Relaxed point defects in YN (Fm-3m)

Each is one defect in a periodic cell, named by the atoms that it adds and removes. Nearby atoms may have rearranged, and its site needn't be the most stable one. Unless it was free, the lattice is the bulk crystal's, which may come from another functional.

One interstitial H atom (HN16Y16), relaxed in r2SCAN with the lattice free:
33
Lattice="-4.8846 4.8846 4.8846 -4.9039 -4.9232 4.9039 4.9039 -4.9039 4.9232" pbc="T T T"
Y -2.417 -0.016 2.45
N -2.463 -4.892 4.935
Y 0.132 -4.883 4.944
N 2.478 -4.907 4.92
N -4.876 -2.48 4.897
N 0.029 -2.464 4.909
Y -2.428 -2.436 4.9
Y -4.882 -0.034 4.888
N -2.429 -0.025 4.901
Y -2.453 2.321 4.925
N -4.872 2.423 4.89
N -4.876 -4.93 7.347
N -2.426 -2.48 7.347
N -7.323 2.421 7.327
Y -4.872 2.418 7.344
Y -2.428 -4.927 7.391
N 0.029 -4.917 7.363
N -7.333 -2.466 7.361
Y -4.892 -2.463 7.364
Y 0.034 -2.464 7.363
N -4.89 -0.022 7.361
Y -2.417 -0.034 7.353
H -6.753 -0.602 9.225
Y -2.417 -7.377 9.811
Y -4.882 -4.939 9.793
N -2.429 -4.926 9.802
N -4.89 -2.466 9.805
Y -2.417 -2.473 9.793
Y 0.004 -0.023 9.804
Y -2.453 -4.902 12.147
N -7.323 -2.5 12.247
Y -4.872 -2.483 12.245
N -4.872 -4.937 12.25
